Relaxed structures: Fm-3m Pt(100) on Fm-3m CoSi2(110)

8 cells of Pt(100) on 3 of CoSi2(110), with [011] along [001]; the film is strained by +1.2% and −4.6% in the plane and +2.4% along its normal. The learned potential PET-MAD placed the film on the substrate, for up to three pairs of terminations. DFT then relaxed up to 6 Å on each side of the interface, with the rest of the substrate held and the rest of the film rigid, and the same atoms of each slab alone.

The interface (Co21Pt48Si42), relaxed in r2SCAN+rVV10:
111
Lattice="0 5.3079 0 -11.2598 0 0 0 0 38.4" pbc="T T F"
Co -7.511 0.003 7.568
Co -3.758 0.003 7.568
Co -0.004 0.003 7.568
Si -9.386 1.279 7.637
Si -5.633 1.279 7.637
Si -1.879 1.279 7.637
Si -9.386 4.032 7.632
Si -5.633 4.032 7.632
Si -1.88 4.032 7.632
Si -7.506 1.322 9.411
Si -3.753 1.322 9.411
Si 0 1.322 9.411
Co -9.384 2.656 9.437
Co -5.631 2.656 9.437
Co -1.877 2.656 9.437
Si -7.507 3.993 9.411
Si -3.753 3.993 9.411
Si 0 3.993 9.411
Co -7.508 0.001 11.278
Co -3.755 0.001 11.278
Co -0.002 0.001 11.278
Si -9.384 1.327 11.311
Si -5.63 1.327 11.311
Si -1.877 1.327 11.311
Si -9.383 3.986 11.313
Si -5.63 3.986 11.313
Si -1.877 3.986 11.313
Si -7.506 1.327 13.162
Si -3.753 1.327 13.162
Si 0 1.327 13.162
Co -9.383 2.654 13.162
Co -5.63 2.654 13.162
Co -1.877 2.654 13.162
Si -7.506 3.981 13.162
Si -3.753 3.981 13.162
Si 0 3.981 13.162
Co 0 0 14.999
Si -9.381 1.337 15.046
Si -5.63 1.32 15.022
Si -1.879 1.337 15.046
Si -9.381 3.97 15.046
Si -5.63 3.987 15.022
Si -1.879 3.97 15.046
Co -7.516 0 15.059
Co -3.744 0 15.059
Si 0 1.337 16.832
Si 0 3.97 16.832
Si -7.524 1.295 16.938
Si -3.735 1.295 16.938
Co -5.63 2.653 16.883
Si -7.524 4.012 16.938
Si -3.735 4.012 16.938
Co -9.363 2.653 16.988
Co -1.896 2.653 16.988
Co 0 0 18.604
Si -5.63 1.32 18.583
Si -5.63 3.986 18.583
Si -9.439 1.302 18.774
Si -1.82 1.302 18.775
Si -9.44 4.003 18.775
Si -1.819 4.003 18.776
Co -7.424 5.307 18.935
Co -3.836 5.307 18.934
Pt -0.001 1.349 20.714
Pt -0.001 3.953 20.711
Pt -5.631 1.327 20.844
Pt -5.631 3.975 20.844
Pt -8.445 1.343 20.881
Pt -2.817 1.343 20.88
Pt -8.444 3.961 20.881
Pt -2.817 3.961 20.88
Pt -9.875 2.651 22.873
Pt -7.034 2.651 22.928
Pt -4.227 2.651 22.928
Pt -1.387 2.651 22.873
Pt -9.886 5.305 22.887
Pt -7.042 5.305 22.936
Pt -4.22 5.305 22.936
Pt -1.375 5.305 22.887
Pt -8.458 1.325 24.923
Pt -5.631 1.323 24.941
Pt -2.804 1.325 24.923
Pt -0.001 1.325 24.91
Pt -8.458 3.978 24.923
Pt -5.631 3.979 24.941
Pt -2.803 3.978 24.923
Pt -0.001 3.977 24.91
Pt -9.853 2.651 26.927
Pt -7.038 2.651 26.927
Pt -4.223 2.651 26.927
Pt -1.408 2.651 26.927
Pt -9.853 5.305 26.927
Pt -7.038 5.305 26.927
Pt -4.223 5.305 26.927
Pt -1.408 5.305 26.927
Pt -8.446 1.323 28.933
Pt -5.631 1.323 28.933
Pt -2.816 1.323 28.933
Pt -0.001 1.323 28.933
Pt -8.446 3.977 28.933
Pt -5.631 3.977 28.933
Pt -2.816 3.977 28.933
Pt -0.001 3.977 28.933
Pt -9.853 2.652 30.893
Pt -7.038 2.652 30.893
Pt -4.223 2.652 30.893
Pt -1.409 2.652 30.893
Pt -9.853 5.306 30.893
Pt -7.038 5.306 30.893
Pt -4.223 5.306 30.893
Pt -1.409 5.306 30.893

The strained slab of Fm-3m Pt(100) alone (Pt48), relaxed in r2SCAN+rVV10:
48
Lattice="0 5.3079 0 -11.2598 0 0 0 0 23.04" pbc="T T F"
Pt -8.445 1.322 6.55
Pt -5.629 1.322 6.55
Pt -2.815 1.322 6.549
Pt -0.001 1.322 6.549
Pt -11.258 3.976 6.55
Pt -8.443 3.976 6.549
Pt -5.629 3.976 6.55
Pt -2.815 3.976 6.55
Pt -9.852 2.649 8.515
Pt -7.037 2.649 8.515
Pt -4.222 2.649 8.515
Pt -1.407 2.649 8.515
Pt -9.852 5.303 8.514
Pt -7.037 5.303 8.515
Pt -4.222 5.303 8.515
Pt -1.407 5.303 8.515
Pt -8.445 1.322 10.509
Pt -5.63 1.322 10.509
Pt -2.815 1.322 10.51
Pt 0 1.322 10.509
Pt -8.445 3.976 10.51
Pt -5.63 3.976 10.51
Pt -2.815 3.976 10.509
Pt 0.001 3.976 10.509
Pt -9.852 2.648 12.52
Pt -7.037 2.648 12.52
Pt -4.222 2.648 12.52
Pt -1.407 2.648 12.52
Pt -9.852 5.302 12.52
Pt -7.037 5.302 12.52
Pt -4.222 5.302 12.52
Pt -1.407 5.302 12.52
Pt -8.444 1.32 14.526
Pt -5.629 1.32 14.526
Pt -2.814 1.32 14.526
Pt 0.001 1.32 14.526
Pt -8.444 3.974 14.526
Pt -5.629 3.974 14.526
Pt -2.814 3.974 14.526
Pt 0.001 3.974 14.526
Pt -9.852 2.649 16.486
Pt -7.037 2.649 16.486
Pt -4.222 2.649 16.486
Pt -1.407 2.649 16.486
Pt -9.852 5.303 16.486
Pt -7.037 5.303 16.486
Pt -4.222 5.303 16.486
Pt -1.407 5.303 16.486
